Relaxed structures: P21/c HfO2(10-1) on Cmcm InPO4(010)

1 cell of HfO2(10-1) on 1 of InPO4(010), with [010] along [100]; the film is strained by +3.1% and +1.2% in the plane and −2.6% along its normal. The learned potential PET-MAD placed the film on the substrate, for up to three pairs of terminations. DFT then relaxed up to 6 Å on each side of the interface, with the rest of the substrate held and the rest of the film rigid, and the same atoms of each slab alone.

The interface (20 Hf, 10 In, 80 O and 10 P atoms), relaxed in r2SCAN+rVV10:
120
Lattice="5.3292 0 0 0 6.7833 0 0 0 53.76" pbc="T T F"
O 3.401 3.789 7.327
O 3.394 6.385 7.323
P 2.889 5.087 7.957
O 1.306 5.084 8.211
In 5.055 3.429 8.864
In 5.054 6.747 8.864
O 1.202 1.693 9.018
O 3.814 1.696 9.07
O 3.697 5.09 9.326
P 2.501 1.695 9.949
O 2.547 0.417 10.749
O 2.547 2.973 10.748
O 0.037 3.777 10.905
O 0.035 6.397 10.905
P 0.006 5.087 11.666
O 1.273 5.088 12.571
O 4.056 5.088 12.571
In 2.665 0 12.806
In 2.665 3.392 12.806
O 1.273 1.696 13.041
O 4.056 1.696 13.041
P 0 1.696 13.95
O 0 0.405 14.737
O 0 2.986 14.737
O 2.665 3.797 14.848
O 2.665 6.378 14.848
P 2.665 5.088 15.635
O 1.392 5.088 16.544
O 3.937 5.088 16.544
In 0 0 16.779
In 0 3.392 16.779
O 1.392 1.696 17.014
O 3.937 1.696 17.014
P 2.665 1.696 17.922
O 2.665 0.405 18.709
O 2.665 2.986 18.709
O 0 3.797 18.82
O 0 6.378 18.82
P 0 5.088 19.607
O 1.273 5.088 20.516
O 4.056 5.088 20.516
In 2.665 0 20.751
In 2.665 3.392 20.751
O 1.273 1.696 20.986
O 4.056 1.696 20.986
P 5.328 1.636 21.889
O 5.323 0.248 22.5
O 5.323 2.834 22.81
O 2.686 3.681 22.814
O 2.662 6.249 22.802
P 2.703 4.967 23.612
O 4.008 4.969 24.498
In 0.114 6.579 24.494
O 1.449 4.951 24.566
O 1.482 1.403 24.782
In 5.272 3.155 24.877
O 4.008 1.261 24.96
P 2.689 1.507 25.773
O 2.824 2.9 26.336
O 2.5 0.38 26.78
O 0.271 3.012 26.801
Hf 1.585 3.569 28.103
O 0.572 5.447 28.257
O 3.079 5.014 28.54
Hf 2.035 6.76 28.754
O 2.651 2.01 29.055
O 0.083 3.216 29.483
Hf 4.671 5.169 29.932
O 0.423 0.443 30.11
Hf 4.193 1.949 30.507
O 3.216 6.721 30.463
O 3.528 3.867 31.122
O 0.917 5.05 31.307
Hf 1.51 0.206 31.989
O 0.452 2.192 32.1
O 3.013 1.718 32.325
Hf 1.96 3.708 32.451
O 2.574 5.673 33.14
O 5.238 0.011 33.228
Hf 4.622 1.975 33.894
O 0.349 3.969 34.022
O 3.124 3.479 34.269
Hf 4.18 5.473 34.398
O 3.564 0.653 35.065
O 0.899 1.774 35.153
Hf 1.516 3.738 35.819
O 0.461 5.731 35.947
O 3.014 5.242 36.193
Hf 1.958 0.453 36.322
O 2.574 2.417 36.988
O 5.238 3.538 37.076
Hf 4.622 5.502 37.742
O 0.349 0.713 37.87
O 3.124 0.223 38.117
Hf 4.18 2.217 38.246
O 3.564 4.181 38.913
O 0.899 5.302 39.001
Hf 1.516 0.482 39.666
O 0.461 2.475 39.795
O 3.014 1.986 40.041
Hf 1.958 3.98 40.17
O 2.574 5.944 40.836
O 5.238 0.282 40.924
O 0.36 4.276 41.625
Hf 4.676 2.25 41.696
O 3.11 3.783 41.956
Hf 4.185 5.76 42.058
O 1.204 1.902 42.586
O 3.722 0.889 42.943
Hf 1.537 3.948 43.373
O 0.467 5.837 43.745
O 4.938 3.277 43.872
O 2.975 5.51 43.937
Hf 1.877 0.711 44.096
O 2.34 2.759 44.791
Hf 4.45 5.958 45.326
O 0.303 0.925 45.508
Hf 4.231 2.502 45.487
O 3.138 0.604 45.799
O 4.499 4.284 46.388

The strained slab of P21/c HfO2(10-1) alone (20 Hf and 40 O atoms), relaxed in r2SCAN+rVV10:
60
Lattice="5.3292 0 0 0 6.7833 0 0 0 32" pbc="T T F"
O 1.807 1.635 6.657
O 0.452 5.316 7.248
O 2.944 4.993 7.542
Hf 1.547 3.414 7.559
Hf 1.757 6.745 7.718
O 4.987 3.163 8.259
Hf 4.515 5.208 8.943
O 0.289 0.413 9.102
O 2.253 2.645 9.171
O 3.11 0.09 9.291
Hf 4.184 1.971 9.666
O 1.04 5.035 10.091
O 3.846 4.019 10.451
Hf 1.506 0.163 10.983
O 0.431 2.144 11.073
Hf 1.988 3.671 11.344
O 3.009 1.646 11.413
O 2.557 5.645 12.109
O 5.221 6.766 12.197
Hf 4.605 1.947 12.863
O 0.332 3.941 12.991
O 3.107 3.451 13.238
Hf 4.163 5.445 13.367
O 3.547 0.625 14.034
O 0.882 1.746 14.122
Hf 1.5 3.71 14.787
O 0.444 5.704 14.916
O 2.998 5.214 15.162
Hf 1.941 0.425 15.291
O 2.557 2.389 15.957
O 5.221 3.51 16.045
Hf 4.605 5.474 16.711
O 0.332 0.685 16.839
O 3.107 0.195 17.086
Hf 4.163 2.189 17.215
O 3.547 4.153 17.881
O 0.882 5.274 17.97
Hf 1.5 0.454 18.635
O 0.444 2.448 18.764
O 2.998 1.958 19.01
Hf 1.941 3.952 19.139
O 2.557 5.916 19.805
O 5.221 0.254 19.892
O 0.343 4.248 20.594
Hf 4.659 2.223 20.665
O 3.093 3.755 20.924
Hf 4.168 5.732 21.027
O 1.188 1.874 21.555
O 3.705 0.861 21.912
Hf 1.52 3.92 22.342
O 0.451 5.809 22.714
O 4.921 3.249 22.84
O 2.958 5.482 22.906
Hf 1.86 0.683 23.065
O 2.323 2.731 23.76
Hf 4.433 5.931 24.295
O 0.287 0.897 24.477
Hf 4.214 2.474 24.456
O 3.121 0.576 24.768
O 4.482 4.256 25.357
